Relaxed structures from a DFT study of Zr on Ir's site at the antiphase boundary on (110) in IrAl (Pm-3m)

They can include metastable forms and reference structures, such as a clean host or a free molecule. Learned potentials proposed many of the starting structures, and made any amorphous part.

A guest at one site (Al66Ir65Zr), relaxed in r2SCAN:
132
Lattice="0 8.4674 0 -8.9811 0 0 -1.4968 0.7234 23.4705" pbc="T T T"
Ir -8.978 1.727 0.924
Ir -5.985 1.727 0.924
Ir -2.991 1.729 0.924
Al -7.482 3.845 0.93
Al -4.489 3.845 0.929
Al -1.492 3.845 0.928
Ir -8.978 5.963 0.925
Ir -5.985 5.963 0.926
Ir -2.991 5.962 0.924
Al -7.482 8.078 0.932
Al -4.487 8.078 0.933
Al -1.494 8.078 0.932
Al -7.482 1.719 3.048
Al -4.489 1.717 3.046
Al -1.493 1.718 3.046
Ir -8.979 3.837 3.025
Ir -5.984 3.837 3.025
Ir -2.992 3.838 3.023
Al -7.482 5.953 3.05
Al -4.488 5.955 3.047
Al -1.494 5.955 3.047
Ir -8.978 8.069 3.031
Ir -5.987 8.07 3.031
Ir -2.991 8.07 3.028
Ir -8.98 1.712 5.128
Ir -5.984 1.712 5.129
Ir -2.992 1.704 5.127
Al -1.509 3.826 5.15
Ir -8.981 5.941 5.135
Ir -5.984 5.941 5.134
Ir -2.992 5.948 5.133
Al -7.482 3.826 5.156
Al -4.475 3.826 5.151
Al -7.483 8.061 5.171
Al -4.494 8.059 5.167
Al -1.489 8.059 5.168
Ir -9.002 3.797 7.206
Ir -5.963 3.798 7.208
Ir -2.992 3.806 7.227
Ir -2.993 8.043 7.231
Ir -8.98 8.058 7.239
Ir -5.985 8.056 7.239
Al -7.482 1.687 7.298
Al -4.478 1.694 7.293
Al -1.504 1.694 7.294
Al -7.485 5.944 7.285
Al -4.48 5.929 7.303
Al -1.505 5.93 7.303
Al -7.486 3.845 9.217
Ir -2.99 1.597 9.343
Ir -8.989 5.855 9.326
Ir -5.985 5.85 9.327
Ir -8.974 1.627 9.401
Ir -5.984 1.619 9.399
Ir -2.997 5.781 9.368
Al -4.449 7.952 9.421
Al -1.534 7.955 9.42
Al -4.508 3.736 9.459
Al -1.476 3.74 9.457
Al -7.483 7.995 9.456
Al -2.987 0.483 11.644
Zr -7.476 2.43 11.569
Al -2.989 4.601 11.66
Al -9.029 4.79 11.668
Al -5.926 4.791 11.673
Al -9.141 8.746 11.658
Al -5.815 8.744 11.656
Ir -4.613 2.593 11.777
Ir -1.364 2.596 11.773
Ir -7.477 6.845 11.752
Ir -4.413 6.798 11.772
Ir -1.559 6.8 11.77
Ir -7.478 0.447 13.803
Al -2.987 2.498 13.767
Ir -7.478 4.584 13.83
Al -8.968 6.733 13.805
Al -5.989 6.733 13.806
Al -2.987 6.724 13.843
Al -9.024 2.514 13.904
Al -5.934 2.513 13.907
Ir -4.472 4.612 13.875
Ir -1.503 4.612 13.874
Ir -4.47 8.849 13.883
Ir -1.507 8.849 13.882
Al -8.966 4.61 15.93
Al -5.992 4.61 15.93
Al -2.988 4.603 15.945
Al -8.965 8.832 15.928
Al -5.992 8.832 15.929
Ir -7.479 2.483 15.984
Ir -4.475 2.484 15.991
Ir -1.501 2.484 15.99
Ir -7.479 6.728 15.965
Ir -4.492 6.718 15.97
Ir -1.485 6.718 15.97
Al -2.988 8.832 15.954
Al -8.979 2.474 18.066
Al -5.981 2.474 18.066
Al -2.989 2.475 18.076
Ir -7.479 4.589 18.074
Ir -4.487 4.594 18.076
Ir -1.49 4.594 18.076
Al -8.973 6.71 18.059
Al -5.986 6.71 18.059
Al -2.989 6.708 18.058
Ir -7.479 8.83 18.078
Ir -4.487 8.822 18.078
Ir -1.49 8.822 18.078
Ir -7.48 2.468 20.186
Ir -4.486 2.467 20.184
Ir -1.492 2.467 20.184
Al -8.977 4.584 20.174
Al -5.984 4.584 20.175
Al -2.989 4.585 20.174
Ir -7.48 6.699 20.18
Ir -4.487 6.7 20.181
Ir -1.492 6.7 20.18
Al -8.976 8.817 20.175
Al -5.984 8.817 20.175
Al -2.989 8.815 20.174
Al -8.978 2.459 22.29
Al -5.984 2.459 22.291
Al -2.99 2.459 22.29
Ir -7.481 4.577 22.289
Ir -4.487 4.576 22.288
Ir -1.493 4.576 22.288
Al -8.978 6.693 22.289
Al -5.984 6.693 22.289
Al -2.989 6.693 22.288
Ir -7.48 8.808 22.289
Ir -4.487 8.81 22.288
Ir -1.493 8.809 22.288

A guest at one site (Al66Ir65Zr), relaxed in r2SCAN:
132
Lattice="0 8.4674 0 -8.9811 0 0 -1.4968 0.7234 23.4705" pbc="T T T"
Ir -8.978 1.729 0.928
Ir -5.984 1.73 0.929
Ir -2.99 1.73 0.928
Al -7.481 3.846 0.938
Al -4.487 3.846 0.938
Al -1.493 3.846 0.938
Ir -8.978 5.963 0.929
Ir -5.984 5.963 0.93
Ir -2.99 5.963 0.93
Al -7.481 8.079 0.937
Al -4.487 8.079 0.938
Al -1.493 8.079 0.937
Al -7.482 1.723 3.05
Al -4.487 1.723 3.048
Al -1.494 1.723 3.048
Ir -8.978 3.84 3.029
Ir -5.984 3.84 3.03
Ir -2.991 3.839 3.031
Ir -8.978 8.073 3.028
Ir -5.985 8.073 3.028
Ir -2.991 8.074 3.029
Al -7.482 5.955 3.053
Al -4.488 5.955 3.054
Al -1.494 5.955 3.053
Ir -8.98 1.714 5.126
Ir -5.983 1.714 5.126
Ir -2.991 1.713 5.129
Ir -8.978 5.945 5.131
Ir -5.986 5.946 5.131
Ir -2.991 5.946 5.132
Al -7.482 3.832 5.168
Al -4.488 3.831 5.169
Al -1.494 3.831 5.169
Al -7.482 8.06 5.162
Al -4.49 8.06 5.161
Al -1.492 8.06 5.161
Ir -8.978 3.817 7.226
Ir -5.986 3.817 7.226
Ir -2.991 3.816 7.229
Ir -8.98 8.041 7.218
Ir -5.984 8.041 7.218
Ir -2.992 8.042 7.216
Al -7.482 1.699 7.268
Al -4.477 1.702 7.287
Al -1.505 1.702 7.287
Al -7.483 5.932 7.311
Al -4.493 5.928 7.301
Al -1.49 5.928 7.302
Ir -8.978 1.617 9.289
Ir -5.985 1.614 9.29
Ir -2.993 1.585 9.343
Ir -2.992 5.818 9.349
Al -7.482 3.744 9.43
Al -4.488 3.742 9.432
Al -1.495 3.742 9.433
Ir -8.984 5.83 9.364
Ir -5.982 5.829 9.363
Al -7.482 7.974 9.417
Al -4.465 7.962 9.384
Al -1.518 7.964 9.382
Al -9.124 0.479 11.446
Al -5.836 0.478 11.451
Al -8.977 4.67 11.642
Al -5.982 4.669 11.643
Al -2.989 4.702 11.634
Al -2.989 0.45 11.66
Ir -4.458 2.621 11.737
Ir -1.518 2.624 11.74
Ir -4.5 6.846 11.735
Ir -1.479 6.849 11.733
Ir -7.479 2.514 11.823
Ir -7.48 6.9 11.849
Zr -7.485 8.816 13.654
Al -2.989 2.442 13.799
Al -9.063 2.601 13.813
Al -5.895 2.597 13.812
Al -9.079 6.598 13.838
Al -5.881 6.601 13.838
Al -2.989 6.761 13.784
Ir -7.479 4.616 13.861
Ir -4.444 4.608 13.877
Ir -1.536 4.609 13.877
Ir -4.546 8.837 13.888
Ir -1.428 8.839 13.888
Ir -7.479 2.45 15.949
Al -2.988 8.827 15.929
Ir -4.475 2.478 15.986
Ir -1.502 2.479 15.985
Al -8.965 4.592 15.956
Al -5.993 4.592 15.955
Al -2.989 4.59 15.966
Ir -7.478 6.738 15.959
Ir -4.467 6.703 15.993
Ir -1.509 6.703 15.993
Al -9.008 8.827 16.014
Al -5.952 8.827 16.01
Al -8.968 2.473 18.062
Al -5.991 2.473 18.062
Al -2.989 2.469 18.074
Ir -7.48 4.586 18.093
Ir -4.488 4.583 18.088
Ir -1.49 4.583 18.088
Al -8.97 6.697 18.065
Al -5.988 6.697 18.065
Al -2.989 6.698 18.081
Ir -7.479 8.818 18.098
Ir -4.48 8.818 18.096
Ir -1.498 8.818 18.096
Ir -7.48 2.459 20.192
Ir -4.488 2.463 20.19
Ir -1.492 2.463 20.19
Al -8.975 4.579 20.187
Al -5.985 4.579 20.186
Al -2.989 4.578 20.185
Ir -7.48 6.699 20.195
Ir -4.488 6.694 20.192
Ir -1.492 6.694 20.192
Al -8.978 8.813 20.189
Al -5.982 8.813 20.189
Al -2.99 8.813 20.194
Al -8.978 2.457 22.296
Al -5.984 2.457 22.296
Al -2.99 2.458 22.295
Ir -7.481 4.574 22.297
Ir -4.487 4.574 22.296
Ir -1.493 4.574 22.296
Al -8.977 6.691 22.297
Al -5.984 6.691 22.298
Al -2.99 6.69 22.296
Ir -7.481 8.809 22.298
Ir -4.487 8.808 22.297
Ir -1.493 8.808 22.296

A guest at one site (Al66Ir65Zr), relaxed in r2SCAN:
132
Lattice="0 8.4674 0 -8.9811 0 0 -1.4968 0.7234 23.4705" pbc="T T T"
Ir -8.978 1.729 0.938
Ir -5.984 1.73 0.939
Ir -2.99 1.729 0.937
Al -7.481 3.845 0.945
Al -4.487 3.845 0.945
Al -1.494 3.846 0.944
Ir -8.977 5.963 0.937
Ir -5.984 5.963 0.938
Ir -2.991 5.963 0.937
Al -7.48 8.079 0.946
Al -4.488 8.079 0.946
Al -1.494 8.078 0.945
Ir -8.978 3.842 3.036
Ir -5.985 3.842 3.037
Ir -2.99 3.841 3.036
Ir -8.978 8.075 3.037
Ir -5.984 8.076 3.038
Ir -2.991 8.076 3.037
Al -7.481 1.724 3.061
Al -4.487 1.724 3.061
Al -1.494 1.724 3.06
Al -7.482 5.958 3.06
Al -4.487 5.958 3.06
Al -1.493 5.957 3.06
Ir -8.978 1.716 5.137
Ir -5.985 1.716 5.137
Ir -2.991 1.718 5.137
Ir -8.978 5.95 5.138
Ir -2.991 5.949 5.136
Ir -5.985 5.95 5.138
Al -7.481 3.832 5.174
Al -4.489 3.833 5.173
Al -1.493 3.832 5.173
Al -7.482 8.066 5.176
Al -4.487 8.066 5.176
Al -1.494 8.066 5.175
Ir -8.977 3.814 7.231
Ir -5.985 3.814 7.231
Ir -2.991 3.817 7.228
Ir -8.978 8.049 7.231
Ir -5.985 8.05 7.231
Ir -2.991 8.05 7.227
Al -7.481 1.701 7.304
Al -4.488 1.701 7.303
Al -1.494 1.701 7.303
Al -7.481 5.937 7.306
Al -4.488 5.939 7.301
Al -1.494 5.939 7.301
Ir -8.975 1.586 9.344
Ir -5.989 1.586 9.344
Ir -2.992 1.578 9.344
Ir -8.983 5.826 9.343
Ir -5.98 5.825 9.343
Ir -2.991 5.837 9.339
Al -7.482 3.749 9.425
Al -4.483 3.754 9.407
Al -1.499 3.755 9.406
Al -7.482 7.97 9.43
Al -4.492 7.976 9.43
Al -1.49 7.977 9.431
Al -8.968 0.447 11.631
Al -5.992 0.446 11.631
Al -2.99 0.43 11.629
Al -8.977 4.692 11.63
Al -5.983 4.691 11.631
Al -2.99 4.721 11.617
Ir -7.479 2.617 11.7
Ir -4.426 2.621 11.668
Ir -1.55 2.622 11.667
Ir -7.481 6.827 11.741
Ir -4.502 6.846 11.73
Ir -1.477 6.847 11.732
Al -9.105 2.5 13.608
Al -5.855 2.5 13.609
Al -2.99 2.491 13.797
Ir -4.469 4.625 13.841
Ir -1.511 4.626 13.841
Al -8.965 6.727 13.773
Al -5.996 6.726 13.771
Al -2.99 6.732 13.759
Ir -7.481 4.566 13.918
Ir -4.476 8.841 13.853
Ir -1.504 8.841 13.853
Ir -7.481 8.896 13.936
Zr -7.479 2.455 15.796
Al -2.99 4.543 15.929
Al -9.057 4.694 15.948
Al -5.903 4.693 15.948
Al -2.989 8.864 15.933
Ir -4.542 2.469 15.979
Ir -1.437 2.471 15.977
Ir -7.48 6.707 15.964
Ir -4.448 6.701 15.97
Ir -1.531 6.701 15.97
Al -9.069 8.708 15.963
Al -5.891 8.708 15.964
Al -2.989 2.462 18.049
Al -9.01 2.463 18.131
Al -5.95 2.462 18.132
Ir -7.479 4.561 18.065
Ir -4.473 4.582 18.094
Ir -1.505 4.582 18.093
Al -8.966 6.696 18.079
Al -5.994 6.695 18.079
Al -2.989 6.693 18.082
Ir -7.479 8.834 18.07
Ir -4.469 8.804 18.099
Ir -1.509 8.804 18.1
Ir -7.48 2.457 20.211
Ir -4.48 2.457 20.205
Ir -1.499 2.457 20.205
Al -8.97 4.579 20.183
Al -5.99 4.579 20.184
Al -2.989 4.577 20.195
Ir -7.48 6.692 20.204
Ir -4.488 6.69 20.196
Ir -1.491 6.689 20.196
Al -8.971 8.804 20.187
Al -5.989 8.804 20.187
Al -2.989 8.804 20.2
Al -8.978 2.455 22.308
Al -5.983 2.455 22.308
Al -2.99 2.455 22.313
Ir -7.48 4.57 22.305
Ir -4.488 4.573 22.302
Ir -1.492 4.573 22.302
Al -8.976 6.689 22.306
Al -5.985 6.689 22.306
Al -2.99 6.688 22.304
Ir -7.481 8.808 22.307
Ir -4.488 8.804 22.303
Ir -1.492 8.804 22.303

A guest at one site (Al66Ir65Zr, net moment 1.8 μB), relaxed in r2SCAN:
132
Lattice="0 8.4674 0 -8.9811 0 0 -1.4968 0.7234 23.4705" pbc="T T T"
Al -7.472 3.853 0.95
Ir -8.977 5.963 0.948
Ir -2.99 5.963 0.948
Ir -8.989 1.729 0.961
Ir -5.983 1.73 0.969
Ir -2.977 1.729 0.962
Al -4.494 3.853 0.95
Al -1.493 3.851 0.954
Ir -5.983 5.962 0.973
Al -7.473 8.071 0.952
Al -4.494 8.071 0.953
Al -1.493 8.073 0.956
Al -7.481 1.725 3.08
Al -4.487 1.725 3.08
Al -1.493 1.725 3.087
Ir -8.977 3.844 3.052
Ir -5.984 3.839 3.06
Ir -2.99 3.843 3.052
Al -7.48 5.959 3.076
Al -4.488 5.959 3.076
Al -1.493 5.958 3.072
Ir -8.977 8.076 3.052
Ir -5.984 8.081 3.061
Ir -2.99 8.076 3.053
Ir -8.978 1.718 5.157
Ir -5.985 1.719 5.16
Ir -2.99 1.718 5.157
Al -7.481 3.834 5.191
Al -4.488 3.834 5.191
Al -1.494 3.835 5.19
Ir -8.978 5.952 5.154
Ir -5.984 5.952 5.157
Ir -2.991 5.952 5.154
Al -7.48 8.068 5.192
Al -4.488 8.068 5.191
Al -1.494 8.066 5.19
Ir -8.978 3.818 7.248
Ir -2.991 3.817 7.248
Ir -8.979 8.051 7.248
Ir -5.984 8.05 7.25
Ir -2.991 8.051 7.249
Al -7.481 1.705 7.322
Al -4.488 1.705 7.321
Al -1.494 1.705 7.321
Ir -5.984 3.818 7.25
Al -7.481 5.939 7.321
Al -4.487 5.939 7.32
Al -1.494 5.939 7.32
Ir -8.98 1.587 9.361
Ir -5.983 1.586 9.362
Ir -2.991 1.586 9.362
Al -7.482 3.744 9.443
Al -4.488 3.744 9.443
Al -1.494 3.745 9.443
Ir -8.978 5.822 9.363
Ir -5.984 5.822 9.363
Ir -2.991 5.821 9.363
Al -7.482 7.979 9.444
Al -4.488 7.976 9.446
Al -1.494 7.977 9.446
Al -8.977 0.449 11.643
Al -5.983 0.448 11.644
Al -2.99 0.448 11.644
Al -8.975 4.683 11.643
Al -5.984 4.683 11.643
Al -2.99 4.684 11.645
Ir -7.481 2.602 11.718
Ir -4.488 2.606 11.72
Ir -1.492 2.607 11.72
Ir -7.481 6.84 11.722
Ir -4.485 6.838 11.726
Ir -1.492 6.84 11.727
Al -8.978 2.488 13.762
Al -5.983 2.488 13.762
Al -2.99 2.487 13.754
Ir -7.48 4.604 13.83
Ir -4.487 4.61 13.839
Ir -1.492 4.61 13.839
Al -8.976 6.721 13.768
Al -5.985 6.721 13.767
Al -2.99 6.722 13.772
Ir -7.48 8.846 13.833
Ir -4.487 8.842 13.84
Ir -1.492 8.843 13.84
Ir -7.48 2.474 15.915
Ir -4.472 2.474 15.922
Ir -1.508 2.474 15.921
Al -8.971 4.6 15.902
Al -5.991 4.6 15.903
Al -2.99 4.599 15.9
Ir -7.48 6.708 15.914
Ir -4.487 6.708 15.938
Ir -1.493 6.708 15.938
Al -8.969 8.818 15.905
Al -5.992 8.818 15.905
Al -2.99 8.818 15.901
Al -9.036 2.469 17.936
Al -5.926 2.469 17.938
Ir -7.482 4.577 18.048
Ir -4.474 4.592 18.043
Ir -1.506 4.593 18.042
Al -8.96 6.701 18.015
Al -6.001 6.7 18.015
Al -2.99 6.7 18.024
Ir -4.475 8.806 18.045
Ir -1.505 8.806 18.045
Al -2.991 2.466 18.054
Ir -7.481 8.822 18.056
Zr -7.48 2.457 20.167
Ir -4.513 2.456 20.178
Ir -1.466 2.459 20.175
Al -2.99 4.539 20.165
Al -9.035 4.659 20.162
Al -5.927 4.658 20.163
Ir -7.48 6.692 20.175
Ir -4.462 6.691 20.176
Ir -1.517 6.692 20.175
Al -9.034 8.726 20.17
Al -5.926 8.724 20.171
Al -2.989 8.845 20.167
Al -2.989 2.455 22.277
Ir -7.48 4.567 22.301
Ir -4.475 4.582 22.309
Ir -1.504 4.582 22.308
Al -8.961 6.688 22.315
Al -5.999 6.687 22.315
Al -2.989 6.687 22.307
Ir -7.479 8.807 22.307
Ir -4.473 8.793 22.311
Ir -1.505 8.794 22.31
Al -9.033 2.452 22.39
Al -5.925 2.452 22.393

A guest at one site (Al66Ir65Zr, net moment 1.9 μB), relaxed in r2SCAN:
132
Lattice="0 8.4674 0 -8.9811 0 0 -1.4968 0.7234 23.4705" pbc="T T T"
Ir -8.989 1.741 0.949
Ir -5.983 1.73 0.944
Ir -2.978 1.741 0.949
Ir -8.989 5.953 0.95
Ir -5.982 5.965 0.949
Al -1.493 8.081 0.925
Al -7.464 3.847 0.964
Al -4.503 3.846 0.964
Al -1.493 3.846 0.955
Ir -2.977 5.953 0.951
Al -7.535 8.079 1.037
Al -4.431 8.079 1.039
Al -7.473 1.734 3.072
Al -4.495 1.734 3.073
Al -1.493 1.732 3.076
Ir -8.977 3.844 3.056
Ir -5.984 3.843 3.083
Ir -2.99 3.843 3.056
Al -7.473 5.952 3.074
Al -4.494 5.952 3.075
Al -1.493 5.953 3.077
Ir -8.99 8.077 3.069
Ir -5.984 8.078 3.077
Ir -2.977 8.077 3.07
Ir -8.978 1.719 5.159
Ir -5.984 1.714 5.168
Ir -2.991 1.719 5.16
Al -7.48 3.834 5.199
Al -4.488 3.834 5.199
Al -1.493 3.834 5.194
Ir -8.978 5.952 5.16
Ir -5.984 5.957 5.169
Ir -2.991 5.951 5.16
Al -7.481 8.068 5.203
Al -4.487 8.068 5.203
Al -1.493 8.068 5.21
Al -7.48 1.705 7.327
Al -4.488 1.705 7.326
Al -1.494 1.706 7.325
Ir -8.978 3.817 7.255
Ir -5.984 3.817 7.258
Ir -2.991 3.817 7.255
Al -7.48 5.939 7.326
Al -4.488 5.939 7.326
Al -1.493 5.938 7.325
Ir -8.978 8.051 7.258
Ir -5.984 8.052 7.262
Ir -2.991 8.051 7.259
Ir -8.979 1.588 9.369
Ir -5.984 1.588 9.372
Ir -2.991 1.586 9.37
Ir -8.978 5.82 9.369
Ir -5.984 5.819 9.37
Ir -2.991 5.819 9.369
Al -7.482 3.744 9.452
Al -4.488 3.743 9.452
Al -1.494 3.743 9.451
Al -7.481 7.977 9.452
Al -4.489 7.976 9.454
Al -1.494 7.977 9.453
Al -8.976 0.448 11.648
Al -5.984 0.447 11.649
Al -2.99 0.447 11.649
Al -8.977 4.682 11.65
Ir -7.481 2.605 11.731
Ir -4.486 2.604 11.732
Ir -1.493 2.605 11.732
Al -5.983 4.681 11.65
Al -2.989 4.682 11.651
Ir -7.481 6.836 11.729
Ir -4.486 6.837 11.732
Ir -1.492 6.838 11.732
Al -8.976 2.485 13.776
Al -5.984 2.485 13.775
Al -2.99 2.487 13.777
Ir -7.48 4.608 13.843
Ir -4.486 4.607 13.847
Ir -1.492 4.607 13.847
Al -8.977 6.719 13.775
Al -5.984 6.719 13.775
Al -2.99 6.718 13.777
Ir -7.48 8.839 13.839
Ir -4.486 8.841 13.843
Ir -1.493 8.841 13.843
Ir -7.48 2.467 15.933
Ir -4.487 2.473 15.942
Ir -1.493 2.473 15.941
Al -8.976 4.59 15.903
Al -5.985 4.59 15.903
Al -2.99 4.59 15.907
Ir -7.48 6.71 15.934
Ir -4.487 6.705 15.942
Ir -1.492 6.705 15.942
Al -8.977 8.824 15.899
Al -5.983 8.824 15.899
Al -2.99 8.824 15.892
Al -8.97 2.473 18.027
Al -5.992 2.473 18.028
Al -2.99 2.471 18.025
Ir -7.481 4.581 18.019
Ir -4.487 4.581 18.046
Ir -1.494 4.581 18.045
Al -8.97 6.69 18.029
Al -5.992 6.691 18.029
Al -2.99 6.692 18.026
Ir -7.481 8.814 18.025
Ir -4.474 8.814 18.033
Ir -1.506 8.814 18.032
Al -8.961 4.578 20.137
Al -6.001 4.577 20.137
Al -2.991 4.578 20.146
Al -9.034 8.813 20.062
Al -5.93 8.813 20.065
Ir -7.482 2.459 20.153
Ir -4.475 2.471 20.152
Ir -1.506 2.472 20.151
Ir -7.482 6.694 20.158
Ir -4.476 6.683 20.153
Ir -1.506 6.683 20.152
Al -2.991 8.811 20.176
Al -2.991 2.422 22.286
Al -9.032 2.538 22.284
Al -5.93 2.537 22.284
Ir -7.481 4.574 22.286
Ir -4.464 4.573 22.286
Ir -1.516 4.574 22.286
Al -9.032 6.611 22.288
Al -5.929 6.61 22.288
Al -2.99 6.726 22.287
Zr -7.481 8.808 22.286
Ir -4.51 8.806 22.287
Ir -1.47 8.809 22.285
